Relaxed point defects in Cu2InBSe4 (I-4)

Each is one defect in a periodic cell, named by the atoms that it adds and removes. Nearby atoms may have rearranged, and its site needn't be the most stable one. Unless it was free, the lattice is the bulk crystal's, which may come from another functional.

One interstitial H atom (B6Cu12HIn6Se24, charge +1), relaxed in r2SCAN:
49
Lattice="2.7566 -8.2697 -5.4174 2.7566 8.2697 -5.4174 8.2697 -2.7566 5.4174" pbc="T T T"
Se 6.922 -1.138 -9.3
Cu 5.475 -2.742 -8.152
Cu 5.486 2.741 -8.152
B 8.233 -0.002 -8.114
Se 9.377 -1.321 -6.973
Se 7.103 1.31 -6.958
Se 3.868 4.178 -6.965
Se 7.063 -4.149 -6.929
Se 3.889 -1.351 -6.948
In 5.444 -5.516 -5.407
Cu 8.281 -2.72 -5.387
In 5.467 0.028 -5.424
In 11.021 -0.038 -5.435
Cu 8.214 2.746 -5.403
In 5.469 5.521 -5.425
Se 6.778 -7.121 -3.861
Se 4.165 -3.89 -3.864
Se 9.69 -3.901 -3.864
Se 6.768 -1.627 -3.887
Se 12.325 -1.647 -3.876
Se 4.14 1.615 -3.855
Se 9.681 1.6 -3.901
Se 6.772 3.892 -3.875
Cu 8.552 -0.32 -3.026
Cu 8.246 -5.515 -2.723
B 5.48 -2.772 -2.672
B 11.042 -2.799 -2.687
Cu 2.677 -0.02 -2.715
B 11.008 2.728 -2.695
B 5.391 2.847 -2.727
H 7.331 0.824 -2.331
Se 9.866 4.07 -1.583
Se 9.861 -6.959 -1.545
Se 6.611 -4.09 -1.534
Se 9.929 -1.521 -1.497
Se 4.339 -1.446 -1.55
Se 1.093 1.434 -1.544
Se 6.42 1.619 -1.357
Cu 11.002 -5.532 0
In 8.227 -2.791 0.012
Cu 11.023 -0.001 -0.005
Cu 10.999 5.494 -0.013
Cu 5.413 -0.069 0.066
In 8.363 2.823 0.078
Se 9.546 -4.415 1.534
Se 6.935 -1.145 1.534
Se 9.577 1.105 1.547
Cu 5.465 -2.745 2.669
B 8.235 -0.001 2.723

One interstitial H atom (B6Cu12HIn6Se24, charge -1), loosely relaxed in r2SCAN:
49
Lattice="2.7566 -8.2697 -5.4174 2.7566 8.2697 -5.4174 8.2697 -2.7566 5.4174" pbc="T T T"
Se 7.01 -1.179 -9.26
Cu 5.451 -2.662 -7.953
Se 7.17 1.302 -6.97
Se 7.078 -4.106 -6.909
Se 3.864 -1.28 -6.874
Se 9.438 -1.321 -6.924
Se 3.916 4.172 -6.927
In 5.588 -5.558 -5.405
Cu 2.786 -2.821 -5.371
Cu 8.365 -2.792 -5.385
In 5.571 0.025 -5.391
In 11.055 -0.004 -5.375
Cu 2.78 8.186 -5.364
H 4.2 4.145 -4.043
Se 6.909 -7.212 -3.898
Se 9.787 -3.965 -3.889
Se 4.255 -3.932 -3.86
Se 12.366 -1.657 -3.853
Se 6.877 -1.648 -3.897
Se 4.143 1.564 -3.903
Se 6.846 3.89 -3.897
Se 9.731 1.595 -3.846
B 4.883 3.44 -3.367
B 5.56 -8.282 -2.703
Cu 2.76 -5.511 -2.716
Cu 8.293 -5.545 -2.748
B 5.563 -2.759 -2.706
B 11.028 -2.782 -2.687
Cu 2.717 -0.032 -2.668
B 11.05 2.73 -2.664
Cu 8.229 -0.005 -2.63
Cu 8.259 5.457 -2.638
Se 9.848 -1.478 -1.6
Se 4.463 -1.41 -1.567
Se 9.92 -6.986 -1.517
Se 6.689 -4.089 -1.54
Se 1.155 1.394 -1.454
Se 6.724 1.387 -1.482
Se 9.907 4.007 -1.488
Cu 5.564 -5.55 -0.007
In 8.304 -2.778 0.025
In 2.872 -2.72 -0.048
Cu 5.753 -0.101 0.022
Cu 10.945 -0.103 -0.039
In 8.304 2.568 0.013
Se 9.61 -4.421 1.567
Se 7.016 -1.235 1.65
Se 9.648 1.082 1.643
B 8.325 -0.042 2.777

One interstitial H atom (B6Cu12HIn6Se24, atomic moments summing to 0.7 μB), relaxed in r2SCAN:
49
Lattice="2.7566 -8.2697 -5.4174 2.7566 8.2697 -5.4174 8.2697 -2.7566 5.4174" pbc="T T T"
Se 6.929 -1.169 -9.273
Cu 5.457 2.738 -8.153
Cu 5.453 -2.717 -8.096
B 8.234 -0.006 -8.108
Se 9.378 -1.327 -6.967
Se 7.091 1.306 -6.968
Se 3.847 4.213 -6.981
Se 7.063 -4.138 -6.919
Se 3.867 -1.318 -6.941
In 5.46 -5.528 -5.417
Cu 2.786 -2.803 -5.435
Cu 8.307 -2.753 -5.377
Cu 13.72 -2.841 -5.364
In 5.468 0.024 -5.409
In 11.017 -0.032 -5.431
Cu 8.195 2.739 -5.404
In 5.467 5.52 -5.442
Se 4.182 -3.908 -3.853
Se 9.709 -3.932 -3.865
Se 12.298 -1.656 -3.865
Se 6.781 -1.636 -3.89
Se 4.089 1.624 -3.913
Se 9.692 1.63 -3.914
Se 6.737 3.881 -3.89
Se 6.787 -7.127 -3.848
Cu 8.513 -0.249 -3.017
B 5.322 2.833 -2.756
Cu 8.269 -5.516 -2.717
B 5.492 -2.772 -2.669
B 10.982 -2.792 -2.687
Cu 2.688 -0.016 -2.723
H 7.253 0.883 -2.358
Se 9.919 4.172 -1.698
Se 9.888 -6.991 -1.531
Se 6.611 -4.089 -1.521
Se 9.881 -1.485 -1.51
Se 4.349 -1.444 -1.548
Se 1.088 1.346 -1.459
Se 6.347 1.673 -1.39
In 8.226 -2.776 0.024
Cu 5.431 -0.03 0.041
Cu 10.972 0.026 -0.043
In 8.513 2.719 0.052
Se 9.603 -4.413 1.476
Se 6.947 -1.118 1.528
Se 9.68 1.005 1.728
Cu 5.439 -2.736 2.624
B 8.271 -5.468 2.686
B 8.29 -0.06 2.781

One interstitial H atom (B6Cu12HIn6Se24, charge +1), loosely relaxed in HSE06:
49
Lattice="2.7566 -8.2697 -5.4174 2.7566 8.2697 -5.4174 8.2697 -2.7566 5.4174" pbc="T T T"
Se 6.948 -1.142 -9.296
Cu 5.472 -2.745 -8.146
B 8.236 -0.005 -8.122
Cu 5.479 2.742 -8.138
Se 9.371 -1.298 -6.973
Se 7.107 1.287 -6.969
Se 3.86 4.203 -6.964
Se 7.061 -4.181 -6.936
Se 3.884 -1.331 -6.949
In 5.443 -5.52 -5.404
Cu 8.262 -2.732 -5.394
In 5.471 0.027 -5.435
In 11.022 -0.036 -5.443
Cu 8.218 2.745 -5.412
In 5.468 5.521 -5.429
Se 6.759 -7.129 -3.868
Se 4.19 -3.892 -3.858
Se 9.707 -3.9 -3.858
Se 6.745 -1.616 -3.883
Se 12.297 -1.645 -3.871
Se 4.172 1.618 -3.858
Se 9.703 1.597 -3.897
Se 6.752 3.895 -3.881
Cu 8.572 -0.34 -3.019
Cu 8.232 -5.52 -2.711
B 5.483 -2.769 -2.683
B 11.042 -2.801 -2.691
Cu 2.688 -0.015 -2.707
B 11.003 2.724 -2.699
B 5.394 2.85 -2.74
H 7.302 0.87 -2.324
Se 9.864 -6.981 -1.551
Se 4.342 -1.472 -1.555
Se 9.864 4.046 -1.588
Se 6.609 -4.059 -1.539
Se 9.941 -1.549 -1.487
Se 1.089 1.457 -1.544
Se 6.43 1.658 -1.364
Cu 11 -5.535 0.009
In 8.231 -2.796 0.012
Cu 11.02 0 0.001
Cu 10.99 5.49 -0.005
Cu 5.418 -0.081 0.057
In 8.377 2.833 0.094
Se 9.523 -4.412 1.545
Se 6.964 -1.146 1.534
Se 9.554 1.101 1.553
Cu 5.463 -2.743 2.675
B 8.235 -0.004 2.72

One interstitial H atom (B6Cu12HIn6Se24, atomic moments summing to 0.7 μB), loosely relaxed in HSE06:
49
Lattice="2.7566 -8.2697 -5.4174 2.7566 8.2697 -5.4174 8.2697 -2.7566 5.4174" pbc="T T T"
Se 6.96 -1.149 -9.269
B 8.244 -0.001 -8.102
Cu 5.447 2.776 -8.107
Cu 5.495 -2.656 -8.02
Se 9.372 -1.304 -6.954
Se 7.099 1.289 -6.961
Se 3.814 4.26 -6.969
Se 7.055 -4.151 -6.908
Se 3.867 -1.3 -6.9
In 5.456 -5.536 -5.41
In 5.484 0.027 -5.401
In 10.997 -0.032 -5.401
Cu 8.202 2.781 -5.435
Cu 8.363 -2.826 -5.349
Cu 13.7 -2.839 -5.349
Se 4.091 1.649 -3.961
Se 9.87 -4.017 -3.938
Se 6.782 -1.646 -3.906
Se 9.692 1.657 -3.908
Se 6.693 3.904 -3.908
Se 6.773 -7.129 -3.845
Se 4.207 -3.904 -3.847
Se 12.292 -1.635 -3.842
Cu 8.57 -0.29 -3.043
Cu 8.312 -5.501 -2.754
B 5.278 2.859 -2.795
B 5.509 -2.767 -2.689
B 11.025 -2.825 -2.708
Cu 2.7 0.017 -2.73
H 7.117 0.902 -2.393
Se 6.634 -4.065 -1.553
Se 4.364 -1.457 -1.572
Se 9.864 4.125 -1.631
Se 9.873 -7.024 -1.511
Se 9.89 -1.543 -1.547
Se 1.082 1.363 -1.448
Se 6.283 1.717 -1.444
Cu 10.88 0.06 -0.057
Cu 11.01 -5.572 0.01
In 8.23 -2.766 0.009
In 2.708 -2.719 -0.043
Cu 5.433 -0.051 0.041
In 8.549 2.473 -0.039
Se 9.553 -4.393 1.505
Se 6.993 -1.103 1.531
Se 9.712 1.028 1.835
Cu 5.442 -2.725 2.635
B 8.242 -5.451 2.696
B 8.294 -0.05 2.808

One interstitial H atom (B6Cu12HIn6Se24, charge -1), relaxed in HSE06:
49
Lattice="2.7566 -8.2697 -5.4174 2.7566 8.2697 -5.4174 8.2697 -2.7566 5.4174" pbc="T T T"
Se 7.039 -1.185 -9.265
Cu 5.507 2.763 -8.112
Cu 5.465 -2.667 -7.936
Se 7.172 1.279 -6.979
Se 7.094 -4.14 -6.906
Se 3.867 -1.254 -6.882
Se 9.444 -1.29 -6.935
Se 3.909 4.207 -6.916
In 5.589 -5.561 -5.408
Cu 2.786 -2.816 -5.374
Cu 8.373 -2.783 -5.384
In 5.575 0.022 -5.398
In 11.058 -0.006 -5.378
Cu 2.776 8.188 -5.359
H 4.179 4.135 -4.039
Se 6.878 -7.2 -3.884
Se 9.822 -3.97 -3.893
Se 4.276 -3.938 -3.861
Se 6.853 -1.648 -3.896
Se 4.174 1.562 -3.903
Se 6.812 3.889 -3.899
Se 12.341 -1.652 -3.85
Se 9.755 1.597 -3.844
B 4.872 3.431 -3.366
B 5.556 -8.286 -2.709
Cu 8.301 -5.538 -2.733
B 5.559 -2.761 -2.718
B 11.03 -2.784 -2.696
Cu 2.718 -0.019 -2.671
B 11.053 2.731 -2.672
Cu 8.227 0.001 -2.622
Cu 8.258 5.442 -2.628
Se 9.849 -1.504 -1.607
Se 4.47 -1.419 -1.586
Se 9.929 -7.015 -1.521
Se 6.681 -4.059 -1.542
Se 1.151 1.416 -1.456
Se 6.709 1.418 -1.489
Se 9.912 3.977 -1.486
In 2.883 -2.717 -0.055
Cu 5.551 -5.55 -0.002
In 8.304 -2.777 0.02
Cu 5.731 -0.083 0.034
Cu 10.94 -0.115 -0.035
In 8.315 2.55 0.012
Se 9.588 -4.416 1.565
Se 7.035 -1.239 1.654
Se 9.643 1.079 1.659
B 8.326 -0.048 2.768

One interstitial Na atom (B6Cu12In6NaSe24, charge +1), loosely relaxed in r2SCAN:
49
Lattice="2.7566 -8.2697 -5.4174 2.7566 8.2697 -5.4174 8.2697 -2.7566 5.4174" pbc="T T T"
B 8.174 -0.176 -8.154
Cu 5.512 -2.87 -8.087
Se 9.409 -1.379 -7
Se 3.998 -1.281 -6.98
Se 7.141 1.244 -7.006
Se 3.969 4.221 -7.003
In 5.486 -5.463 -5.467
Cu 2.912 -2.745 -5.47
In 11.053 -0.065 -5.453
Cu 8.305 -2.733 -5.359
In 5.544 -0.003 -5.354
Cu 8.308 2.643 -5.43
Cu 2.848 2.812 -5.42
Se 6.629 -7.374 -4.042
Se 9.956 -3.732 -3.962
Se 4.29 -3.84 -3.857
Se 12.516 -1.545 -3.906
Se 9.811 1.614 -3.911
Se 4.272 1.666 -3.864
Se 6.891 3.854 -3.887
Se 4.13 6.95 -3.887
Na 9.046 -6.231 -3.775
Se 6.915 -1.567 -3.823
Cu 2.845 -5.447 -2.75
Cu 2.791 0.034 -2.809
B 11.216 -2.672 -2.743
B 5.542 -2.641 -2.688
Cu 8.349 0.069 -2.682
B 5.586 2.771 -2.664
Cu 6.702 -5.903 -2.263
Se 10.044 4.148 -1.689
Se 10.036 -1.379 -1.589
Se 4.352 -1.349 -1.597
Se 1.236 1.388 -1.589
Se 6.765 1.514 -1.465
Se 4.459 4.069 -1.485
Se 10.043 -7.057 -1.44
Se 6.573 -3.838 -1.363
Cu 5.663 -0.1 -0.092
In 8.556 2.905 -0.074
In 2.841 -2.783 -0.023
In 8.479 -2.682 -0.029
Cu 0.101 -0.023 -0.012
Se 9.708 -4.391 1.444
Se 7.034 -1.159 1.526
Se 9.62 1.12 1.535
B 8.398 -5.49 2.637
Cu 5.525 -2.749 2.62
B 8.34 -0.047 2.747

One interstitial Na atom (B6Cu12In6NaSe24, charge -1), loosely relaxed in r2SCAN:
49
Lattice="2.7566 -8.2697 -5.4174 2.7566 8.2697 -5.4174 8.2697 -2.7566 5.4174" pbc="T T T"
Cu 5.5 -0.101 -10.75
Se 6.922 -1.196 -9.189
B 8.243 -0.05 -8.038
Cu 5.509 -2.723 -7.937
Se 3.982 4.307 -7.022
Se 7.088 -4.154 -6.85
Se 9.359 -1.373 -6.875
Se 3.939 -1.266 -6.901
Se 7.139 1.32 -6.912
Cu 2.823 -2.73 -5.405
In 11.014 -0.054 -5.38
In 5.492 0.08 -5.352
Cu 8.242 2.755 -5.368
In 5.552 -5.572 -5.324
In 5.515 5.531 -5.342
Cu 8.293 -2.846 -5.225
Se 10.199 -3.857 -4.158
Na 9.572 -6.481 -3.984
Se 4.239 -3.862 -3.864
Se 4.109 1.714 -3.916
Se 9.785 1.689 -3.928
Se 6.814 -1.577 -3.832
Se 12.483 -1.533 -3.83
Se 6.779 3.886 -3.82
Se 6.797 -7.203 -3.746
Cu 8.259 -4.114 -3.005
Cu 2.763 0.047 -2.766
Cu 2.839 -5.445 -2.69
B 5.463 -2.683 -2.657
B 11.167 -2.74 -2.746
Cu 8.169 0.094 -2.707
Cu 8.239 5.508 -2.692
B 5.358 2.79 -2.634
Se 9.974 -1.426 -1.66
Se 4.285 -1.411 -1.558
Se 9.917 4.091 -1.566
Se 6.575 -3.952 -1.471
Se 6.376 1.503 -1.481
Se 1.23 1.279 -1.396
Se 10.017 -7.094 -1.34
In 9.036 1.661 -0.812
Cu 11.031 0.114 -0.05
In 8.329 -2.592 -0.042
Cu 5.387 -0.153 0.085
Se 9.644 -4.284 1.433
Se 6.999 -1.167 1.635
Se 9.612 1.133 1.875
B 8.356 -5.341 2.649
B 8.44 -0.075 2.976

One interstitial Na atom (B6Cu12In6NaSe24, atomic moments summing to 0.7 μB), loosely relaxed in r2SCAN:
49
Lattice="2.7566 -8.2697 -5.4174 2.7566 8.2697 -5.4174 8.2697 -2.7566 5.4174" pbc="T T T"
Cu 5.515 -0.066 -10.754
Se 6.921 -1.196 -9.199
B 8.243 -0.046 -8.054
Cu 5.523 -2.738 -7.967
Se 3.962 4.269 -6.993
Se 7.115 -4.187 -6.86
Se 9.352 -1.368 -6.889
Se 3.923 -1.262 -6.923
Se 7.144 1.315 -6.916
Cu 2.83 -2.743 -5.431
In 11.018 -0.071 -5.388
In 5.492 0.061 -5.371
Cu 8.255 2.723 -5.364
In 5.532 -5.569 -5.334
In 5.517 5.518 -5.331
Cu 8.273 -2.822 -5.243
Se 10.185 -3.807 -4.159
Na 9.485 -6.425 -3.956
Se 4.238 -3.858 -3.872
Se 4.141 1.706 -3.906
Se 9.794 1.674 -3.908
Se 6.784 -7.2 -3.769
Se 6.813 -1.568 -3.826
Se 12.488 -1.512 -3.822
Se 6.816 3.872 -3.812
Cu 8.254 -4.058 -3.001
Cu 2.775 0.044 -2.771
Cu 2.856 -5.438 -2.685
B 5.464 -2.681 -2.658
B 11.163 -2.696 -2.744
Cu 8.224 0.073 -2.651
B 5.431 2.781 -2.652
Cu 8.238 5.508 -2.673
Se 4.279 -1.419 -1.552
Se 9.961 -1.406 -1.596
Se 9.936 4.094 -1.564
Se 6.562 -3.97 -1.476
Se 6.446 1.445 -1.468
Se 10.008 -7.101 -1.368
Se 1.221 1.294 -1.442
In 9.007 1.787 -0.773
In 8.327 -2.661 -0.023
Cu 10.977 0.156 0.018
Cu 5.376 -0.174 0.104
Se 9.66 -4.317 1.449
Se 6.998 -1.181 1.626
Se 9.582 1.154 1.805
B 8.374 -5.376 2.658
B 8.377 -0.109 2.91

One interstitial Na atom (B6Cu12In6NaSe24, charge +1), relaxed in HSE06:
49
Lattice="2.7566 -8.2697 -5.4174 2.7566 8.2697 -5.4174 8.2697 -2.7566 5.4174" pbc="T T T"
Cu 5.522 -2.866 -8.083
B 8.186 -0.174 -8.147
Se 9.415 -1.356 -6.988
Se 3.999 -1.257 -6.976
Se 7.146 1.22 -7.007
Se 3.961 4.238 -7.006
In 5.487 -5.469 -5.474
Cu 2.894 -2.749 -5.475
Cu 8.302 -2.738 -5.353
In 11.058 -0.068 -5.442
In 5.547 0.004 -5.354
Cu 8.286 2.657 -5.414
Cu 2.846 2.808 -5.416
Se 6.61 -7.376 -4.046
Se 9.979 -3.741 -3.963
Se 4.307 -3.85 -3.869
Se 12.488 -1.552 -3.902
Se 9.833 1.616 -3.914
Se 4.294 1.669 -3.859
Se 6.865 3.864 -3.886
Se 4.162 6.962 -3.879
Na 9.049 -6.238 -3.79
Se 6.884 -1.568 -3.821
Cu 2.796 0.035 -2.796
Cu 2.844 -5.451 -2.743
B 5.534 -2.653 -2.699
B 11.214 -2.677 -2.736
Cu 8.349 0.07 -2.682
B 5.587 2.773 -2.669
Cu 6.728 -5.883 -2.269
Se 10.051 4.132 -1.699
Se 4.351 -1.388 -1.593
Se 10.037 -1.4 -1.593
Se 1.226 1.414 -1.59
Se 10.033 -7.082 -1.454
Se 6.768 1.546 -1.472
Se 4.461 4.044 -1.487
Se 6.563 -3.806 -1.353
Cu 5.665 -0.107 -0.106
In 8.561 2.909 -0.085
In 2.826 -2.784 -0.023
In 8.486 -2.689 -0.023
Cu 0.099 -0.021 -0.008
Se 9.688 -4.391 1.458
Se 7.062 -1.16 1.526
Se 9.601 1.125 1.533
B 8.394 -5.496 2.632
Cu 5.529 -2.745 2.626
B 8.343 -0.045 2.732

One interstitial Na atom (B6Cu12In6NaSe24, atomic moments summing to 0.7 μB), relaxed in HSE06:
49
Lattice="2.7566 -8.2697 -5.4174 2.7566 8.2697 -5.4174 8.2697 -2.7566 5.4174" pbc="T T T"
Cu 5.508 -0.064 -10.747
Se 6.96 -1.192 -9.203
B 8.251 -0.043 -8.054
Cu 5.528 -2.73 -7.972
Se 3.939 4.289 -6.988
Se 7.122 -4.212 -6.869
Se 9.364 -1.335 -6.891
Se 3.918 -1.23 -6.928
Se 7.15 1.289 -6.915
Cu 2.827 -2.749 -5.439
In 11.025 -0.064 -5.377
In 5.495 0.058 -5.37
Cu 8.259 2.715 -5.355
In 5.532 -5.563 -5.345
Cu 8.286 -2.812 -5.259
In 5.507 5.512 -5.344
Se 10.199 -3.8 -4.157
Na 9.469 -6.42 -3.96
Se 4.254 -3.865 -3.865
Se 4.176 1.696 -3.892
Se 9.814 1.668 -3.884
Se 6.763 -7.176 -3.766
Se 6.781 -1.584 -3.834
Se 12.451 -1.518 -3.812
Se 6.793 3.878 -3.819
Cu 8.274 -4.069 -2.966
Cu 2.776 0.043 -2.765
Cu 2.847 -5.44 -2.669
B 5.46 -2.685 -2.662
B 11.139 -2.688 -2.733
Cu 8.214 0.057 -2.681
B 5.446 2.782 -2.66
Cu 8.239 5.509 -2.672
Se 9.943 -1.409 -1.59
Se 9.946 4.08 -1.578
Se 6.556 -3.943 -1.467
Se 4.281 -1.442 -1.549
Se 6.456 1.453 -1.479
Se 10.009 -7.123 -1.383
Se 1.217 1.321 -1.441
In 8.991 1.812 -0.761
In 8.329 -2.671 -0.015
Cu 10.989 0.131 0.031
Cu 5.374 -0.173 0.104
Se 9.642 -4.328 1.453
Se 7.031 -1.174 1.626
Se 9.568 1.152 1.788
B 8.372 -5.383 2.657
B 8.381 -0.111 2.889

One interstitial Na atom (B6Cu12In6NaSe24, charge -1), relaxed in HSE06:
49
Lattice="2.7566 -8.2697 -5.4174 2.7566 8.2697 -5.4174 8.2697 -2.7566 5.4174" pbc="T T T"
Cu 5.484 -0.109 -10.746
Se 6.964 -1.19 -9.194
B 8.254 -0.037 -8.047
Cu 5.523 -2.714 -7.939
Se 3.961 4.324 -7.024
Se 7.097 -4.173 -6.853
Se 9.367 -1.336 -6.886
Se 3.935 -1.239 -6.903
Se 7.145 1.295 -6.909
Cu 2.817 -2.737 -5.412
In 11.016 -0.058 -5.361
Cu 8.242 2.75 -5.355
In 5.509 5.523 -5.355
In 5.552 -5.564 -5.336
In 5.492 0.079 -5.343
Cu 8.31 -2.828 -5.239
Se 10.214 -3.847 -4.163
Na 9.563 -6.47 -3.985
Se 4.258 -3.868 -3.86
Se 4.124 1.708 -3.907
Se 9.805 1.687 -3.905
Se 6.781 -1.592 -3.84
Se 12.446 -1.545 -3.818
Se 6.753 3.888 -3.818
Se 6.786 -7.172 -3.745
Cu 8.285 -4.126 -2.968
Cu 2.758 0.044 -2.762
Cu 2.832 -5.452 -2.68
B 5.462 -2.689 -2.659
B 11.146 -2.739 -2.735
Cu 8.159 0.087 -2.746
Cu 8.245 5.507 -2.692
B 5.361 2.793 -2.648
Se 9.965 -1.425 -1.664
Se 4.288 -1.434 -1.556
Se 9.91 4.071 -1.575
Se 6.573 -3.923 -1.457
Se 6.384 1.524 -1.499
Se 1.222 1.298 -1.387
Se 10.017 -7.127 -1.347
In 9.027 1.656 -0.805
In 8.34 -2.59 -0.032
Cu 11.038 0.093 -0.048
Cu 5.391 -0.142 0.078
Se 9.618 -4.296 1.437
Se 7.035 -1.154 1.638
Se 9.607 1.129 1.876
B 8.349 -5.347 2.654
B 8.442 -0.087 2.954

One interstitial Cl atom (B6ClCu12In6Se24, charge -1), loosely relaxed in r2SCAN:
49
Lattice="2.7566 -8.2697 -5.4174 2.7566 8.2697 -5.4174 8.2697 -2.7566 5.4174" pbc="T T T"
Se 6.541 -1.39 -9.119
B 7.896 -0.241 -8.042
Cu 5.31 -2.986 -7.924
Se 9.274 -1.447 -6.91
Se 7.072 1.266 -6.871
Se 3.957 4.322 -6.919
Se 3.903 -1.25 -6.823
In 10.959 -0.067 -5.478
Cu 8.322 -2.927 -5.362
Cu 2.797 -2.831 -5.371
Cu 13.715 -2.782 -5.37
Cu 2.808 2.905 -5.402
In 5.604 -5.736 -5.303
In 5.513 0 -5.273
Cl 8.595 -6.157 -4.561
Se 6.376 -7.793 -3.982
Se 9.806 1.681 -3.958
Se 6.735 3.988 -3.993
Se 4.303 -3.947 -3.875
Se 6.894 -1.709 -3.908
Se 4.149 1.66 -3.878
Se 10.002 -3.661 -3.781
Se 12.46 -1.436 -3.816
Cu 8.504 -0.133 -2.945
B 5.52 2.77 -2.778
Cu 8.199 5.501 -2.76
B 5.596 -2.791 -2.713
Cu 2.772 0.022 -2.672
Cu 2.827 -5.397 -2.63
B 11.209 -2.567 -2.611
Cu 8.654 -5.182 -2.463
Se 6.914 1.46 -1.993
Se 4.512 -1.419 -1.568
Se 9.868 4.093 -1.574
Se 9.912 -7.017 -1.483
Se 6.72 -4.115 -1.54
Se 9.974 -1.33 -1.478
Se 1.106 1.409 -1.511
Se 4.355 3.963 -1.492
Cu 6.04 -0.026 -0.37
Cu 5.503 -5.466 0.007
In 8.346 -2.754 -0.006
In 8.193 2.761 -0.036
In 2.717 -2.437 0.06
Se 6.935 -1.181 1.515
Se 9.501 1.11 1.546
Se 9.666 -4.362 1.559
B 8.316 -5.467 2.718
B 8.249 -0.055 2.712

One interstitial Cl atom (B6ClCu12In6Se24, charge +1), loosely relaxed in r2SCAN:
49
Lattice="2.7566 -8.2697 -5.4174 2.7566 8.2697 -5.4174 8.2697 -2.7566 5.4174" pbc="T T T"
Se 6.994 -1.078 -9.321
Cu 5.645 -2.6 -8.051
Se 7.143 1.33 -6.989
Se 3.836 4.193 -7.01
Se 9.404 -1.292 -6.905
Se 3.927 -1.241 -6.917
In 5.436 5.504 -5.47
Cu 8.331 -2.778 -5.4
In 5.555 0.046 -5.39
Cu 2.757 2.797 -5.388
In 5.59 -5.494 -5.282
Cu 2.784 -2.621 -5.346
Se 4.173 -3.855 -3.876
Se 6.86 -1.619 -3.91
Se 12.351 -1.592 -3.879
Se 9.67 1.617 -3.912
Se 6.576 3.572 -3.894
Se 6.912 -7.122 -3.808
Se 9.729 -3.856 -3.819
Se 4.09 1.558 -3.837
B 5.5 -2.699 -2.755
B 5.556 -8.248 -2.7
Cu 2.748 -5.479 -2.735
Cu 8.267 -5.426 -2.654
B 11.056 -2.707 -2.667
Cu 8.278 -0.001 -2.722
Cu 2.524 0.065 -2.749
B 10.948 2.757 -2.728
B 5.383 2.585 -2.583
Cu 7.929 5.129 -2.542
Se 4.221 -1.331 -1.832
Se 9.976 -6.804 -1.466
Se 6.622 -3.985 -1.532
Se 9.899 -1.402 -1.523
Se 6.64 1.338 -1.461
Se 4.397 4.031 -1.476
Se 9.823 4.072 -1.535
Se 1.189 1.577 -1.443
In 8.336 -8.222 -0.035
Cu 5.511 -5.517 -0.04
Cu 5.492 -0.175 -0.049
In 8.2 -2.598 0.05
In 8.239 2.756 0.078
Cl 5.04 -2.221 0.838
Se 9.472 -4.35 1.529
Se 9.802 1.355 1.61
Se 7.265 -0.799 1.696
B 8.521 0.274 2.802
Cu 8.251 -2.723 5.378

One interstitial Cl atom (B6ClCu12In6Se24, atomic moments summing to 0.8 μB), loosely relaxed in r2SCAN:
49
Lattice="2.7566 -8.2697 -5.4174 2.7566 8.2697 -5.4174 8.2697 -2.7566 5.4174" pbc="T T T"
Se 7.037 -1.081 -9.334
Cu 5.682 -2.572 -8.062
Se 7.14 1.34 -6.985
Se 3.842 4.22 -6.991
Se 9.4 -1.285 -6.888
Se 3.937 -1.236 -6.926
Cu 8.328 -2.798 -5.406
In 5.55 0.058 -5.389
In 5.591 -5.497 -5.286
Cu 2.79 -2.603 -5.344
Se 4.174 -3.867 -3.885
Se 6.85 -1.631 -3.913
Se 12.353 -1.597 -3.883
Se 4.046 1.529 -3.869
Se 9.68 1.612 -3.906
Se 6.57 3.562 -3.875
Se 6.92 -7.119 -3.793
Se 9.739 -3.872 -3.826
Cu 2.491 0.055 -2.805
B 5.556 -8.241 -2.689
Cu 2.729 -5.479 -2.731
B 5.478 -2.697 -2.749
B 11.053 -2.703 -2.67
Cu 8.27 -0.004 -2.729
B 10.954 2.767 -2.723
Cu 8.277 -5.424 -2.631
B 5.347 2.566 -2.633
Cu 7.85 5.078 -2.454
Se 4.193 -1.35 -1.833
Se 9.996 -6.799 -1.46
Se 6.621 -3.984 -1.535
Se 9.895 -1.407 -1.523
Se 6.605 1.326 -1.486
Se 4.386 4.021 -1.487
Se 9.825 4.078 -1.538
Se 1.196 1.561 -1.438
Cu 5.441 -0.157 -0.057
In 8.35 -8.212 -0.037
Cu 5.525 -5.517 -0.028
In 2.753 -2.783 -0.037
Cu 11.005 0.064 0.02
In 8.241 2.73 0.048
In 8.173 -2.569 0.061
Cl 5.126 -2.237 0.886
Se 9.444 -4.346 1.5
Se 9.83 1.392 1.622
Se 7.299 -0.736 1.681
B 8.563 0.286 2.809
Cu 8.256 -2.745 5.392

One interstitial Cl atom (B6ClCu12In6Se24, charge +1), relaxed in HSE06:
49
Lattice="2.7566 -8.2697 -5.4174 2.7566 8.2697 -5.4174 8.2697 -2.7566 5.4174" pbc="T T T"
Se 7.007 -1.063 -9.303
Cu 5.63 -2.597 -8.054
Se 7.148 1.321 -6.996
Se 3.82 4.211 -7.012
Se 9.404 -1.26 -6.91
Se 3.91 -1.22 -6.923
In 5.379 5.512 -5.465
Cu 8.331 -2.769 -5.398
Cu 2.776 -2.637 -5.355
In 5.557 0.041 -5.409
Cu 2.756 2.783 -5.373
In 5.583 -5.493 -5.293
Se 4.211 -3.841 -3.87
Se 6.839 -1.608 -3.908
Se 12.332 -1.592 -3.875
Se 9.703 1.615 -3.907
Se 6.553 3.597 -3.917
Se 6.892 -7.119 -3.822
Se 9.75 -3.858 -3.818
Se 4.155 1.561 -3.823
B 5.516 -2.689 -2.754
B 5.562 -8.237 -2.701
Cu 2.752 -5.477 -2.743
B 11.053 -2.705 -2.677
Cu 8.287 -0.007 -2.718
Cu 2.542 0.072 -2.744
B 10.946 2.764 -2.727
Cu 8.264 -5.426 -2.641
B 5.402 2.607 -2.568
Cu 7.929 5.135 -2.54
Se 4.235 -1.354 -1.806
Se 9.967 -6.845 -1.481
Se 6.615 -3.946 -1.515
Se 9.91 -1.421 -1.526
Se 6.651 1.37 -1.451
Se 1.176 1.591 -1.461
Se 4.397 4.021 -1.475
Se 9.824 4.051 -1.536
Cu 5.527 -0.191 -0.06
In 8.337 -8.227 -0.029
Cu 5.525 -5.521 -0.035
In 8.24 -2.616 0.04
In 8.255 2.757 0.086
Cl 4.982 -2.207 0.822
Se 9.469 -4.353 1.546
Se 9.764 1.335 1.613
Se 7.247 -0.866 1.698
B 8.491 0.251 2.785
Cu 8.247 -2.724 5.383
